Relaxed crystal structures

MnVO4 (Cmmm), relaxed in r2SCAN+U:
{"group": "Cmmm", "cell": {"a": 6.29, "b": 6.27, "c": 2.914}, "sites": [["Mn", "2a", 0, 0, 0], ["V", "2c", 0.5, 0, 0.5], ["O", "4g", 0.3032, 0, 0], ["O", "4j", 0, 0.1956, 0.5]]}

MnVO4 (P2/c), relaxed in r2SCAN+U:
{"group": "P2/c", "cell": {"a": 4.485, "b": 5.531, "c": 4.763, "beta": 92.1}, "sites": [["Mn", "2f", 0.5, 0.6689, 0.25], ["V", "2e", 0, 0.1693, 0.25], ["O", "4g", 0.2184, 0.1121, 0.9372], ["O", "4g", 0.2636, 0.3696, 0.4157]]}

MnVO4 (P21/c), relaxed in r2SCAN+U:
{"group": "P2_1/c", "cell": {"a": 5.833, "b": 4.444, "c": 5.315, "beta": 123.41}, "sites": [["Mn", "2a", 0, 0, 0], ["V", "2b", 0.5, 0, 0], ["O", "4e", 0.1518, 0.3049, 0.3063], ["O", "4e", 0.6534, 0.3067, 0.2999]]}

CuMnVO4 (Imma), relaxed in r2SCAN+U:
{"group": "Imma", "cell": {"a": 5.814, "b": 5.847, "c": 8.719}, "sites": [["Cu", "4e", 0, 0.25, 0.1224], ["Mn", "4b", 0, 0, 0.5], ["V", "4d", 0.25, 0.25, 0.75], ["O", "8h", 0, -0.0285, 0.2488], ["O", "8i", 0.2767, 0.25, 0.9827]]}

MnVO4 (I41md), relaxed in PBE+U:
{"group": "I4_1md", "cell": {"a": 6.613, "c": 5.759}, "sites": [["Mn", "4a", 0, 0, 0], ["V", "4a", 0, 0, 0.5041], ["O", "8b", 0, 0.3167, -0.0117], ["O", "8b", 0, 0.3065, 0.513]]}
